Relaxed point defects in SiGa2S2 (P-3m1)

Each is one defect in a periodic cell, named by the atoms that it adds and removes. Nearby atoms may have rearranged, and its site needn't be the most stable one. Unless it was free, the lattice is the bulk crystal's, which may come from another functional.

S in place of one Ga atom (Ga27S29Si14, charge -2, atomic moments summing to 0.6 μB), relaxed in r2SCAN+rVV10:
70
Lattice="-7.3035 -6.3251 0 1.8259 -9.4876 0 -3.6518 0 18.5337" pbc="T T T"
Si -5.541 -13.776 0.232
Si -3.678 -10.572 0.5
Si -0.045 -10.532 0.462
Si -5.482 -7.353 0.518
Si -1.834 -7.392 0.464
Si -3.706 -4.254 0.516
Si -0.011 -4.214 0.497
S -5.364 -14.219 2.257
Ga -3.722 -10.591 2.921
Ga -0.046 -10.451 2.863
Ga -1.8 -7.39 2.879
Ga -5.457 -7.239 2.941
Ga 0.12 -4.19 2.906
Ga -3.675 -4.306 2.95
S -1.838 -11.628 3.846
S -3.622 -8.456 3.832
S -7.338 -8.335 3.826
S -1.717 -5.246 3.832
S -5.482 -11.384 4.048
S -0.141 -8.468 3.979
S -5.052 -5.468 4.28
S -5.473 -13.689 6.967
S -7.328 -10.534 6.984
S -3.654 -10.528 6.984
S -5.493 -7.389 6.99
S -1.837 -7.363 6.968
S -3.627 -4.191 7.002
S -1.834 -1.046 6.994
Ga -7.308 -12.654 7.995
Ga -3.648 -12.644 7.999
Ga -5.496 -9.498 8.005
Ga -1.835 -9.476 8.004
Ga -7.309 -6.312 8.001
Ga -3.663 -6.32 7.988
Ga -1.822 -3.15 8.044
Ga -7.313 -12.644 10.432
Ga -5.475 -9.49 10.437
Ga -1.825 -9.486 10.437
Ga -7.302 -6.323 10.435
Ga -3.651 -6.318 10.423
Ga -5.492 -3.148 10.434
Ga -1.825 -3.147 10.467
S -7.303 -14.76 11.479
S -5.495 -11.597 11.49
S -7.291 -8.434 11.494
S -3.65 -8.431 11.477
S -5.475 -5.267 11.469
S -1.832 -5.27 11.488
S -3.668 -2.109 11.491
S -5.532 -7.368 14.645
S -1.842 -7.394 14.647
S -7.292 -4.228 14.644
S -7.301 -10.56 14.69
S -3.668 -10.601 14.658
S -9.146 -7.429 14.656
S -3.665 -4.223 14.708
Ga -3.707 -8.46 15.631
Ga -9.137 -11.607 15.737
Ga -9.115 -5.299 15.661
Ga -5.492 -11.627 15.759
Ga -7.317 -8.444 15.762
Ga -5.495 -5.273 15.762
Ga -3.659 -2.103 15.778
Si -3.749 -8.476 17.99
Si -9.11 -5.3 18.03
Si -9.154 -11.583 18.119
Si -5.504 -11.626 18.157
Si -7.331 -8.444 18.163
Si -5.502 -5.258 18.166
Si -3.658 -2.086 18.183

S in place of one Si atom (Ga28S29Si13, charge +2), loosely relaxed in r2SCAN+rVV10:
70
Lattice="-7.3035 -6.3251 0 1.8259 -9.4876 0 -3.6518 0 18.5337" pbc="T T T"
S -5.479 -13.724 0.436
Si -3.654 -10.557 0.466
Si 0.071 -10.578 0.461
Si -5.492 -7.398 0.467
Si -1.814 -7.391 0.466
Si -0.059 -4.287 0.466
Si -3.666 -4.173 0.46
Ga -3.605 -10.538 2.856
Ga -5.482 -7.446 2.859
Ga -1.867 -7.366 2.858
Ga -3.62 -4.198 2.855
Ga -0.048 -4.232 2.861
Ga -1.802 -1.117 2.858
Ga -5.477 -13.717 3.075
S -5.476 -11.586 3.836
S -0.014 -8.452 3.832
S -5.461 -5.29 3.833
S -1.81 -11.594 3.9
S -7.292 -8.465 3.907
S -3.652 -8.446 3.898
S -1.845 -5.28 3.909
S -5.48 -13.701 6.998
S -7.305 -10.544 7.002
S -3.658 -10.544 7.007
S -5.484 -7.376 7.005
S -1.829 -7.376 7.008
S -3.653 -4.216 7.002
S -1.828 -1.05 7.007
Ga -7.305 -12.654 8.049
Ga -3.655 -12.658 8.049
Ga -5.483 -9.491 8.05
Ga -1.83 -9.493 8.048
Ga -3.658 -6.329 8.049
Ga -1.828 -3.166 8.047
Ga -7.307 -6.325 8.051
Ga -7.301 -12.65 10.482
Ga -5.473 -9.486 10.483
Ga -1.824 -9.491 10.481
Ga -7.301 -6.326 10.484
Ga -3.649 -6.328 10.481
Ga -5.478 -3.159 10.484
Ga -1.825 -3.158 10.483
S -7.302 -14.765 11.518
S -5.479 -11.599 11.526
S -7.299 -8.441 11.524
S -3.646 -8.441 11.523
S -5.475 -5.275 11.52
S -1.824 -5.273 11.519
S -3.652 -2.116 11.527
S -1.826 -7.386 14.638
S -7.318 -10.555 14.676
S -3.641 -10.548 14.678
S -9.125 -7.374 14.676
S -5.461 -7.407 14.677
S -7.321 -4.228 14.673
S -3.652 -4.248 14.666
Ga -9.135 -11.622 15.664
Ga -5.479 -11.596 15.672
Ga -7.303 -8.438 15.676
Ga -3.621 -8.433 15.664
Ga -9.155 -5.259 15.664
Ga -5.489 -5.283 15.664
Ga -3.641 -2.128 15.664
Si -9.147 -11.581 18.099
Si -5.457 -11.548 18.071
Si -3.633 -8.453 18.1
Si -7.299 -8.434 18.078
Si -9.121 -5.273 18.1
Si -5.541 -5.297 18.063
Si -3.609 -2.172 18.062

S in place of one Si atom (Ga28S29Si13, charge -2), loosely relaxed in r2SCAN+rVV10:
70
Lattice="-7.3035 -6.3251 0 1.8259 -9.4876 0 -3.6518 0 18.5337" pbc="T T T"
Si -3.826 -10.614 0.287
Si 0.064 -10.501 0.332
Si -1.55 -7.484 0.296
Si -5.426 -7.214 0.315
Si 0.073 -4.406 0.311
Si -3.944 -4.277 0.328
S -5.485 -14.122 1.474
Ga -3.681 -10.597 2.705
Ga 0.048 -10.48 2.731
Ga -1.725 -7.427 2.725
Ga -5.454 -7.313 2.717
Ga 0.048 -4.291 2.72
Ga -3.714 -4.24 2.742
Ga -5.416 -13.765 3.637
S -3.605 -8.458 3.713
S -7.269 -8.445 3.726
S -1.82 -5.281 3.738
S -1.83 -11.602 3.755
S -5.467 -11.464 4.044
S -0.126 -8.529 4.126
S -5.263 -5.389 4.153
S -5.47 -13.689 7.04
S -7.313 -10.538 7.028
S -3.639 -10.528 7.032
S -5.481 -7.38 7.03
S -1.841 -7.357 7.025
S -3.639 -4.199 7.037
S -1.822 -1.058 7.031
Ga -7.32 -12.646 8.066
Ga -3.632 -12.636 8.074
Ga -5.48 -9.492 8.06
Ga -1.814 -9.476 8.061
Ga -7.305 -6.331 8.065
Ga -3.661 -6.315 8.066
Ga -1.822 -3.159 8.084
Ga -7.306 -12.647 10.497
Ga -5.477 -9.495 10.487
Ga -1.822 -9.487 10.489
Ga -7.297 -6.323 10.493
Ga -3.654 -6.32 10.496
Ga -5.483 -3.153 10.506
Ga -1.816 -3.148 10.506
S -7.297 -14.765 11.52
S -5.488 -11.6 11.538
S -7.288 -8.434 11.533
S -3.655 -8.442 11.514
S -5.478 -5.27 11.529
S -1.827 -5.263 11.524
S -3.653 -2.109 11.532
S -1.861 -7.324 14.436
S -3.646 -10.566 14.642
S -7.273 -10.503 14.598
S -5.497 -7.335 14.608
S -7.334 -4.202 14.644
S -3.725 -4.183 14.625
S -9.151 -7.38 14.663
Ga -9.153 -11.549 15.634
Ga -3.612 -8.387 15.62
Ga -7.422 -14.68 15.677
Ga -5.491 -11.58 15.696
Ga -7.29 -8.405 15.679
Ga -5.52 -5.251 15.711
Ga -3.656 -2.102 15.744
Si -9.14 -12.015 17.965
Si -3.138 -8.349 17.982
Si -7.917 -14.527 18.064
Si -5.494 -11.575 18.1
Si -7.232 -8.417 18.082
Si -5.615 -5.303 18.12
Si -3.554 -2.198 18.164

S in place of one Si atom (Ga28S29Si13, charge +1, atomic moments summing to 0.6 μB), loosely relaxed in r2SCAN+rVV10:
70
Lattice="-7.3035 -6.3251 0 1.8259 -9.4876 0 -3.6518 0 18.5337" pbc="T T T"
S -5.505 -13.724 0.264
Si -3.688 -10.571 0.466
Si 0.056 -10.547 0.454
Si -5.498 -7.361 0.471
Si -1.797 -7.401 0.458
Si -0.038 -4.293 0.465
Si -3.701 -4.186 0.468
Ga -3.665 -10.56 2.873
Ga 0.013 -10.542 2.864
Ga -5.462 -7.388 2.881
Ga -1.803 -7.398 2.867
Ga -3.658 -4.241 2.879
Ga 0.013 -4.24 2.874
Ga -5.41 -13.715 3.096
S -1.821 -11.599 3.861
S -0.028 -8.466 3.941
S -7.298 -8.443 3.869
S -3.635 -8.445 3.868
S -1.816 -5.28 3.872
S -5.478 -11.521 3.983
S -5.372 -5.343 4.013
S -5.477 -13.7 7.014
S -7.306 -10.546 7.015
S -3.647 -10.542 7.019
S -5.483 -7.385 7.019
S -1.832 -7.374 7.015
S -3.647 -4.214 7.015
S -1.824 -1.057 7.018
Ga -7.307 -12.657 8.053
Ga -3.649 -12.656 8.054
Ga -5.478 -9.499 8.053
Ga -1.822 -9.49 8.052
Ga -7.306 -6.328 8.054
Ga -3.659 -6.328 8.051
Ga -1.825 -3.169 8.057
Ga -7.299 -12.652 10.484
Ga -5.474 -9.491 10.483
Ga -1.822 -9.493 10.482
Ga -7.298 -6.33 10.484
Ga -3.648 -6.33 10.482
Ga -5.476 -3.161 10.485
Ga -1.823 -3.158 10.486
S -7.299 -14.768 11.518
S -5.479 -11.602 11.526
S -7.297 -8.444 11.526
S -3.648 -8.443 11.522
S -5.473 -5.277 11.518
S -1.823 -5.274 11.521
S -3.652 -2.117 11.528
S -3.647 -10.577 14.65
S -1.837 -7.391 14.597
S -7.298 -10.547 14.654
S -9.132 -7.402 14.66
S -5.494 -7.388 14.653
S -7.315 -4.22 14.658
S -3.671 -4.239 14.652
Ga -9.136 -11.611 15.617
Ga -3.652 -8.446 15.606
Ga -9.154 -5.272 15.621
Ga -5.481 -11.597 15.691
Ga -7.308 -8.442 15.698
Ga -5.496 -5.279 15.686
Ga -3.648 -2.127 15.686
Si -9.156 -11.582 18.021
Si -3.652 -8.453 18.004
Si -9.137 -5.264 18.031
Si -5.469 -11.551 18.095
Si -7.309 -8.433 18.106
Si -5.548 -5.289 18.09
Si -3.616 -2.164 18.091

S in place of one Si atom (Ga28S29Si13, charge -1, atomic moments summing to 0.5 μB), loosely relaxed in r2SCAN+rVV10:
70
Lattice="-7.3035 -6.3251 0 1.8259 -9.4876 0 -3.6518 0 18.5337" pbc="T T T"
Si -3.831 -10.656 0.318
Si 0.11 -10.39 0.346
Si -1.588 -7.479 0.321
Si -3.883 -4.225 0.327
Si -5.434 -7.265 0.358
Si -0.007 -4.342 0.368
S -5.447 -13.696 1.371
Ga -3.726 -10.626 2.737
Ga 0.021 -10.531 2.75
Ga -1.769 -7.439 2.735
Ga -3.736 -4.264 2.743
Ga -5.473 -7.368 2.767
Ga 0.023 -4.3 2.779
Ga -5.49 -13.772 3.592
S -1.843 -11.621 3.746
S -3.641 -8.478 3.733
S -7.298 -8.464 3.776
S -1.857 -5.305 3.754
S -5.492 -11.486 4.088
S -0.143 -8.552 4.088
S -5.339 -5.386 4.097
S -5.477 -13.703 7.026
S -7.314 -10.552 7.023
S -3.641 -10.543 7.021
S -5.484 -7.392 7.023
S -1.842 -7.373 7.017
S -3.643 -4.212 7.021
S -1.828 -1.068 7.023
Ga -7.323 -12.66 8.059
Ga -3.638 -12.651 8.06
Ga -5.479 -9.506 8.052
Ga -1.821 -9.49 8.056
Ga -7.309 -6.344 8.056
Ga -3.663 -6.328 8.055
Ga -1.825 -3.172 8.069
Ga -7.299 -12.65 10.49
Ga -5.476 -9.497 10.481
Ga -1.822 -9.493 10.485
Ga -7.294 -6.329 10.485
Ga -3.654 -6.331 10.485
Ga -5.481 -3.159 10.492
Ga -1.821 -3.157 10.493
S -7.293 -14.769 11.51
S -5.48 -11.603 11.53
S -7.293 -8.441 11.521
S -3.654 -8.449 11.512
S -5.475 -5.275 11.518
S -1.828 -5.272 11.513
S -3.653 -2.117 11.524
S -1.806 -7.348 14.455
S -7.271 -10.519 14.624
S -9.123 -7.413 14.637
S -3.708 -4.202 14.615
S -3.628 -10.535 14.677
S -5.449 -7.364 14.661
S -7.295 -4.188 14.655
Ga -7.348 -14.73 15.631
Ga -9.148 -11.584 15.596
Ga -5.47 -11.568 15.705
Ga -7.277 -8.417 15.683
Ga -3.549 -8.376 15.668
Ga -5.493 -5.259 15.712
Ga -3.639 -2.115 15.715
Si -7.749 -14.621 18.019
Si -9.263 -11.949 17.963
Si -3.091 -8.171 18.04
Si -5.462 -11.514 18.107
Si -7.243 -8.456 18.088
Si -5.619 -5.309 18.116
Si -3.584 -2.175 18.128

Si in place of one Ga atom (Ga63S64Si33, charge +1), relaxed in r2SCAN+rVV10:
160
Lattice="14.6071 0 0 7.3035 12.6501 0 0 0 18.5337" pbc="T T T"
Si 3.662 2.114 0.421
Si 7.303 2.11 0.447
Si 10.944 2.117 0.422
Si 5.482 5.272 0.446
Si 9.124 5.273 0.447
Si 12.768 5.277 0.424
Si 16.444 5.275 0.423
Si 7.303 8.425 0.447
Si 10.95 8.429 0.448
Si 14.607 8.434 0.447
Si 18.262 8.431 0.448
Si 9.128 11.581 0.422
Si 12.781 11.594 0.447
Si 16.434 11.596 0.446
Si 20.087 11.581 0.423
Si 14.606 2.107 0.479
Ga 7.306 2.119 2.845
Si 14.609 2.109 2.846
Ga 3.686 2.159 2.805
Ga 10.922 2.157 2.805
Ga 5.492 5.279 2.842
Ga 9.12 5.279 2.842
Ga 12.726 5.277 2.807
Ga 16.494 5.281 2.806
Ga 7.308 8.419 2.842
Ga 10.95 8.429 2.845
Ga 14.61 8.433 2.841
Ga 18.272 8.43 2.845
Ga 9.111 11.54 2.805
Ga 20.114 11.544 2.806
Ga 12.784 11.6 2.841
Ga 16.441 11.6 2.84
S 1.722 1.115 3.78
S 12.887 1.117 3.782
S 14.61 4.096 3.781
S 5.458 1.064 3.875
S 9.15 1.062 3.878
S 3.661 4.224 3.891
S 7.305 4.222 3.886
S 10.949 4.221 3.891
S 5.484 7.378 3.887
S 9.129 7.378 3.888
S 12.788 7.359 3.877
S 16.431 7.362 3.878
S 7.308 10.532 3.89
S 14.612 10.544 3.879
S 10.945 10.557 3.878
S 18.279 10.557 3.876
S 3.648 2.105 7.01
S 7.304 2.107 7.014
S 10.961 2.105 7.011
S 14.608 2.109 7.022
S 5.476 5.27 7.013
S 9.132 5.27 7.013
S 12.787 5.269 7.011
S 16.429 5.269 7.011
S 7.304 8.436 7.013
S 10.957 8.434 7.014
S 14.608 8.435 7.016
S 18.258 8.434 7.014
S 9.13 11.601 7.011
S 12.783 11.596 7.015
S 16.433 11.595 7.015
S 20.085 11.601 7.01
Ga 7.304 6.326 8.049
Ga 0.001 -0.001 8.056
Ga 3.654 0 8.055
Ga 7.305 0.001 8.055
Ga 10.955 0 8.055
Ga 1.829 3.164 8.056
Ga 5.476 3.161 8.05
Ga 9.132 3.161 8.05
Ga 12.781 3.164 8.056
Ga 3.65 6.325 8.05
Ga 10.958 6.325 8.05
Ga 14.608 6.328 8.055
Ga 5.478 9.491 8.05
Ga 9.131 9.491 8.05
Ga 12.782 9.489 8.055
Ga 16.434 9.488 8.056
Ga -0.001 0 10.488
Ga 3.649 0.001 10.487
Ga 7.302 0 10.487
Ga 10.956 0.001 10.487
Ga 1.824 3.162 10.488
Ga 5.475 3.162 10.483
Ga 9.13 3.162 10.483
Ga 12.78 3.162 10.488
Ga 3.649 6.323 10.483
Ga 7.302 6.324 10.48
Ga 10.955 6.323 10.483
Ga 14.606 6.322 10.487
Ga 5.477 9.488 10.483
Ga 9.128 9.488 10.483
Ga 12.779 9.486 10.487
Ga 16.433 9.486 10.487
S 1.824 1.055 11.527
S 5.475 1.056 11.523
S 9.13 1.055 11.523
S 12.782 1.055 11.526
S 3.651 4.216 11.524
S 7.303 4.217 11.518
S 10.955 4.216 11.524
S 14.606 4.215 11.527
S 5.477 7.378 11.518
S 9.128 7.379 11.518
S 12.78 7.377 11.523
S 16.433 7.377 11.523
S 7.303 10.542 11.524
S 10.953 10.542 11.523
S 14.607 10.541 11.523
S 18.261 10.543 11.523
S 3.643 2.102 14.692
S 7.302 2.106 14.675
S 10.962 2.102 14.691
S 14.605 2.107 14.69
S 5.479 5.271 14.674
S 9.123 5.271 14.673
S 12.786 5.266 14.692
S 16.423 5.265 14.692
S 7.301 8.427 14.673
S 10.955 8.431 14.675
S 14.606 8.434 14.677
S 18.256 8.432 14.675
S 9.129 11.602 14.692
S 12.781 11.593 14.676
S 16.43 11.593 14.677
S 20.084 11.601 14.692
Ga 5.479 1.048 15.709
Ga 9.124 1.049 15.708
Ga 1.816 1.057 15.729
Ga 12.787 1.056 15.729
Ga 3.655 4.219 15.703
Ga 7.301 4.213 15.711
Ga 10.945 4.219 15.702
Ga 14.604 4.207 15.73
Ga 5.473 7.378 15.71
Ga 9.128 7.378 15.709
Ga 12.781 7.383 15.709
Ga 16.43 7.382 15.71
Ga 7.303 10.531 15.702
Ga 10.958 10.537 15.709
Ga 14.605 10.54 15.713
Ga 18.252 10.538 15.709
Si 5.488 1.049 18.105
Si 1.826 1.054 18.135
Si 9.122 1.051 18.105
Si 12.781 1.054 18.135
Si 3.664 4.224 18.096
Si 7.304 4.217 18.109
Si 10.944 4.226 18.095
Si 14.606 4.218 18.135
Si 5.479 7.378 18.109
Si 9.128 7.378 18.108
Si 12.781 7.391 18.107
Si 16.434 7.39 18.107
Si 7.305 10.526 18.096
Si 10.965 10.534 18.107
Si 14.609 10.543 18.112
Si 18.252 10.537 18.106
